Relaxed structures: R-3c Ga2O3(01-12) on P-4m2 Si3Ge(112) [diamond structure (110)]

3 cells of Ga2O3(01-12) on 2 of Si3Ge(112), with [01-1-1] along [1-10]; the film is strained by +3.7% and +2.8% in the plane and −3.0% along its normal. The learned potential PET-MAD placed the film on the substrate, for up to three pairs of terminations. DFT then relaxed up to 6 Å on each side of the interface, with the rest of the substrate held and the rest of the film rigid, and the same atoms of each slab alone.

The interface (60 Ga, 24 Ge, 8 H, 90 O and 72 Si atoms), relaxed in r2SCAN+rVV10:
254
Lattice="5.4703 0 0 0 15.5087 0 0 0 53.76" pbc="T T F"
H 0.528 3.796 6.54
H 3.625 5.804 6.524
H 0.528 11.55 6.54
H 3.625 13.559 6.524
H 3.58 1.839 6.554
H 0.485 7.722 6.567
H 3.58 9.593 6.554
H 0.485 15.477 6.567
Si 1.407 3.798 7.747
Si 1.407 11.552 7.747
Si 2.723 1.865 7.781
Ge 2.717 5.775 7.764
Si 1.353 7.719 7.783
Si 2.723 9.62 7.781
Ge 2.717 13.53 7.764
Si 1.353 15.473 7.783
Si 4.115 1.853 9.668
Ge 0.006 3.818 9.676
Si 4.096 5.774 9.703
Si 5.467 7.686 9.695
Si 4.115 9.607 9.668
Ge 0.006 11.573 9.676
Si 4.096 13.529 9.703
Si 5.467 15.441 9.695
Ge 2.735 1.874 11.619
Si 1.366 3.836 11.643
Si 2.737 5.747 11.624
Si 1.374 7.663 11.6
Ge 2.735 9.629 11.619
Si 1.366 11.59 11.643
Si 2.737 13.502 11.624
Si 1.374 15.418 11.6
Si 4.103 5.724 13.537
Si 4.103 13.478 13.537
Si 4.103 1.885 13.575
Si 0 3.805 13.556
Ge 0 7.682 13.556
Si 4.103 9.64 13.575
Si 0 11.559 13.556
Ge 0 15.436 13.556
Si 2.735 1.875 15.495
Si 1.368 3.794 15.476
Ge 2.735 5.752 15.495
Si 1.368 7.71 15.514
Si 2.735 9.629 15.495
Si 1.368 11.549 15.476
Ge 2.735 13.507 15.495
Si 1.368 15.465 15.514
Si 4.103 1.865 17.414
Ge 0 3.823 17.433
Si 0 7.7 17.433
Si 4.103 9.619 17.414
Ge 0 11.577 17.433
Si 0 15.454 17.433
Si 4.103 5.781 17.453
Si 4.103 13.535 17.453
Ge 2.735 1.893 19.372
Si 1.368 3.851 19.391
Si 2.735 5.77 19.372
Si 1.368 7.69 19.353
Ge 2.735 9.648 19.372
Si 1.368 11.606 19.391
Si 2.735 13.525 19.372
Si 1.368 15.444 19.353
Si 4.103 1.922 21.33
Si 0 3.841 21.31
Si 4.103 5.76 21.291
Ge 0 7.718 21.31
Si 4.103 9.676 21.33
Si 0 11.595 21.31
Si 4.103 13.514 21.291
Ge 0 15.472 21.31
Si 2.735 1.911 23.249
Si 1.368 3.831 23.23
Ge 2.735 5.789 23.249
Si 2.735 9.666 23.249
Si 1.368 11.585 23.23
Ge 2.735 13.543 23.249
Si 1.368 7.746 23.268
Si 1.368 15.501 23.268
Si 4.064 1.895 25.178
Ge 5.448 3.828 25.151
Si 4.124 5.793 25.204
Si 5.466 7.733 25.203
Si 4.1 9.643 25.176
Ge 0.017 11.573 25.199
Si 4.119 13.539 25.185
Si 5.447 15.491 25.181
Si 2.683 13.522 27.034
Ge 2.697 1.957 27.148
Si 1.287 3.904 27.115
Si 2.702 5.756 27.077
Si 1.46 7.686 27.065
Si 1.37 15.466 27.073
Ge 2.813 9.631 27.189
Si 1.364 11.564 27.187
Si 4.03 13.556 28.915
Si 4.14 1.955 29.047
Si 5.42 4.03 29.047
Ge 0.07 7.583 28.971
Ge 0.019 15.484 29.009
Si 3.914 5.873 29.065
Si 5.365 11.628 29.059
Si 4.2 9.537 29.17
O 3.245 1.882 30.439
O 3.167 6.329 30.529
O 0.778 11.917 30.461
Ga 2.629 12.972 30.729
O 0.515 7.08 30.78
Ga 0.938 5.174 30.997
Ga 3.522 8.218 31.11
Ga 0.696 0.311 31.312
O 3.031 11.253 31.344
O 0.341 2.196 31.467
Ga 4.077 3.011 31.643
Ga 1.28 10.531 31.683
O 1.833 14.151 31.935
O 2.338 4.073 32.004
O 4.899 4.63 32.108
O 2.122 8.901 32.105
O 5.103 9.588 32.057
O 4.786 14.904 32.187
Ga 0.648 7.869 32.698
Ga 3.418 5.583 32.807
Ga 1.283 2.81 32.926
Ga 3.914 10.767 32.911
Ga 0.461 13.327 32.94
Ga 3.426 0.264 32.997
O 4.229 7.316 33.032
O 1.569 6.246 33.147
O 1.605 0.908 33.173
O 3.866 2.103 33.273
O 1.222 11.538 33.267
O 4.235 12.552 33.29
O 0.647 3.615 34.518
O 3.333 9.897 34.506
O 3.326 4.698 34.572
O 0.553 8.799 34.552
O 0.571 14.064 34.653
O 3.283 14.965 34.66
Ga 4.06 2.907 34.943
Ga 1.349 5.482 34.882
Ga 4.085 8.076 34.859
Ga 1.3 10.617 34.912
Ga 1.308 0.285 34.979
Ga 3.999 13.198 35.02
O 5.285 1.323 35.62
O 5.312 6.456 35.605
O 2.599 7.062 35.627
O 2.553 1.863 35.674
O 5.295 11.639 35.699
O 2.54 12.181 35.677
Ga 3.815 0.292 36.36
Ga 1.08 2.887 36.359
Ga 3.815 5.461 36.36
Ga 1.08 8.057 36.359
Ga 3.815 10.631 36.36
Ga 1.08 13.226 36.359
O 4.555 3.663 36.708
O 1.825 4.685 36.706
O 4.555 8.833 36.708
O 1.825 9.854 36.706
O 4.555 14.002 36.708
O 1.825 15.024 36.706
O 3.64 1.083 38.1
O 0.906 2.103 38.099
O 3.64 6.253 38.1
O 0.906 7.272 38.099
O 3.64 11.422 38.1
O 0.906 12.442 38.099
Ga 1.653 0.309 38.445
Ga 1.653 5.478 38.445
Ga 1.653 10.648 38.445
Ga 4.389 2.88 38.45
Ga 4.389 8.05 38.45
Ga 4.389 13.219 38.45
O 2.901 3.895 39.164
O 0.164 4.458 39.161
O 2.901 9.064 39.164
O 0.164 9.627 39.161
O 2.901 14.234 39.164
O 0.164 14.797 39.161
Ga 4.148 0.302 39.882
Ga 1.413 2.877 39.883
Ga 4.148 5.472 39.882
Ga 1.413 8.046 39.883
Ga 4.148 10.642 39.882
Ga 1.413 13.216 39.883
O 2.152 1.079 40.231
O 4.893 2.1 40.229
O 2.152 6.248 40.231
O 4.893 7.27 40.229
O 2.152 11.418 40.231
O 4.893 12.439 40.229
O 1.238 3.668 41.623
O 3.974 4.688 41.623
O 1.238 8.838 41.623
O 3.974 9.857 41.623
O 1.238 14.007 41.623
O 3.974 15.027 41.623
Ga 1.987 0.295 41.973
Ga 4.721 2.894 41.968
Ga 1.987 5.465 41.973
Ga 4.721 8.063 41.968
Ga 1.987 10.634 41.973
Ga 4.721 13.233 41.968
O 0.499 1.31 42.687
O 3.232 1.873 42.684
O 0.499 6.479 42.687
O 3.232 7.042 42.684
O 0.499 11.649 42.687
O 3.232 12.212 42.684
Ga 4.484 0.312 43.397
Ga 1.748 2.874 43.396
Ga 4.484 5.482 43.397
Ga 1.748 8.044 43.396
Ga 4.484 10.652 43.397
Ga 1.748 13.213 43.396
O 5.21 3.691 43.78
O 2.476 4.664 43.782
O 5.21 8.86 43.78
O 2.476 9.833 43.782
O 5.21 14.03 43.78
O 2.476 15.003 43.782
O 4.312 1.146 45.08
O 1.578 2.043 45.081
O 4.312 6.316 45.08
O 1.578 7.213 45.081
O 4.312 11.486 45.08
O 1.578 12.383 45.081
Ga 2.306 0.213 45.551
Ga 5.042 2.975 45.55
Ga 2.306 5.383 45.551
Ga 5.042 8.145 45.55
Ga 2.306 10.552 45.551
Ga 5.042 13.314 45.55
O 3.461 3.837 46.319
O 0.724 4.52 46.317
O 3.461 9.007 46.319
O 0.724 9.689 46.317
O 3.461 14.176 46.319
O 0.724 14.859 46.317
Ga 4.797 0.556 46.829
Ga 2.063 2.633 46.83
Ga 4.797 5.725 46.829
Ga 2.063 7.803 46.83
Ga 4.797 10.895 46.829
Ga 2.063 12.972 46.83
O 2.974 1.037 47.261
O 0.239 2.151 47.263
O 2.974 6.206 47.261
O 0.239 7.32 47.263
O 2.974 11.376 47.261
O 0.239 12.49 47.263

The strained slab of R-3c Ga2O3(01-12) alone (60 Ga and 90 O atoms), relaxed in r2SCAN+rVV10:
150
Lattice="5.4703 0 0 0 15.5087 0 0 0 30.24" pbc="T T F"
O 2.802 1.015 7.046
O 0.067 2.122 7.046
O 2.803 6.184 7.046
O 0.067 7.291 7.045
O 2.803 11.355 7.045
O 0.068 12.46 7.045
Ga 0.981 0.531 7.471
Ga 3.716 2.606 7.471
Ga 0.982 5.701 7.471
Ga 3.716 7.776 7.471
Ga 0.982 10.87 7.471
Ga 3.716 12.945 7.471
O 2.318 3.815 7.976
O 5.055 4.492 7.975
O 2.319 8.984 7.977
O 5.055 9.662 7.976
O 2.319 14.154 7.975
O 5.054 14.832 7.977
Ga 3.479 0.183 8.741
Ga 0.743 2.954 8.741
Ga 3.479 5.353 8.741
Ga 0.743 8.123 8.741
Ga 3.479 10.523 8.741
Ga 0.743 13.293 8.741
O 1.438 1.127 9.222
O 4.174 2.012 9.222
O 1.439 6.296 9.222
O 4.174 7.181 9.222
O 1.438 11.466 9.223
O 4.175 12.351 9.222
O 0.567 3.67 10.504
O 3.302 4.639 10.503
O 0.567 8.839 10.504
O 3.301 9.808 10.503
O 0.567 14.008 10.504
O 3.301 14.978 10.503
Ga 1.277 0.292 10.901
Ga 4.012 2.847 10.901
Ga 1.278 5.461 10.901
Ga 4.012 8.017 10.901
Ga 1.277 10.631 10.901
Ga 4.012 13.186 10.901
O 5.271 1.298 11.63
O 2.536 1.84 11.628
O 5.272 6.468 11.629
O 2.535 7.01 11.628
O 5.271 11.637 11.63
O 2.536 12.179 11.627
Ga 3.788 0.272 12.306
Ga 1.054 2.867 12.305
Ga 3.788 5.441 12.306
Ga 1.054 8.037 12.305
Ga 3.788 10.611 12.306
Ga 1.054 13.206 12.305
O 4.528 3.643 12.654
O 1.799 4.665 12.652
O 4.528 8.813 12.654
O 1.799 9.834 12.652
O 4.528 13.982 12.654
O 1.799 15.004 12.652
O 3.614 1.063 14.046
O 0.88 2.083 14.045
O 3.614 6.233 14.046
O 0.88 7.252 14.045
O 3.614 11.402 14.046
O 0.88 12.422 14.045
Ga 1.627 0.289 14.391
Ga 4.363 2.86 14.396
Ga 1.627 5.458 14.391
Ga 4.363 8.03 14.396
Ga 1.627 10.628 14.391
Ga 4.363 13.199 14.396
O 2.874 3.875 15.11
O 0.138 4.438 15.107
O 2.874 9.044 15.11
O 0.138 9.607 15.107
O 2.874 14.214 15.11
O 0.138 14.777 15.107
Ga 4.122 0.282 15.828
Ga 1.386 2.857 15.829
Ga 4.122 5.452 15.828
Ga 1.386 8.026 15.829
Ga 4.122 10.622 15.828
Ga 1.386 13.196 15.829
O 2.126 1.058 16.177
O 4.867 2.08 16.175
O 2.126 6.228 16.177
O 4.867 7.25 16.175
O 2.126 11.398 16.177
O 4.867 12.419 16.175
O 1.212 3.648 17.569
O 3.948 4.668 17.569
O 1.212 8.817 17.569
O 3.948 9.837 17.569
O 1.212 13.987 17.569
O 3.948 15.007 17.569
Ga 1.961 0.275 17.919
Ga 4.695 2.874 17.914
Ga 1.961 5.445 17.919
Ga 4.695 8.043 17.914
Ga 1.961 10.614 17.919
Ga 4.695 13.213 17.914
O 0.472 1.29 18.633
O 3.206 1.853 18.63
O 0.472 6.459 18.633
O 3.206 7.022 18.63
O 0.472 11.629 18.633
O 3.206 12.192 18.63
Ga 4.457 0.292 19.343
Ga 1.722 2.854 19.342
Ga 4.457 5.462 19.343
Ga 1.722 8.024 19.342
Ga 4.457 10.631 19.343
Ga 1.722 13.193 19.342
O 5.184 3.671 19.726
O 2.45 4.644 19.728
O 5.184 8.84 19.726
O 2.45 9.813 19.728
O 5.184 14.01 19.726
O 2.45 14.983 19.728
O 4.286 1.126 21.026
O 1.552 2.023 21.027
O 4.286 6.296 21.026
O 1.552 7.193 21.027
O 4.286 11.465 21.026
O 1.552 12.363 21.027
Ga 2.28 0.193 21.497
Ga 5.015 2.955 21.496
Ga 2.28 5.363 21.497
Ga 5.015 8.125 21.496
Ga 2.28 10.532 21.497
Ga 5.015 13.294 21.496
O 3.434 3.817 22.265
O 0.697 4.5 22.263
O 3.434 8.987 22.265
O 0.697 9.669 22.263
O 3.434 14.156 22.265
O 0.697 14.839 22.263
Ga 4.771 0.536 22.775
Ga 2.037 2.613 22.776
Ga 4.771 5.705 22.775
Ga 2.037 7.783 22.776
Ga 4.771 10.875 22.775
Ga 2.037 12.952 22.776
O 2.948 1.017 23.207
O 0.213 2.131 23.209
O 2.948 6.186 23.207
O 0.213 7.3 23.209
O 2.948 11.356 23.207
O 0.213 12.47 23.209
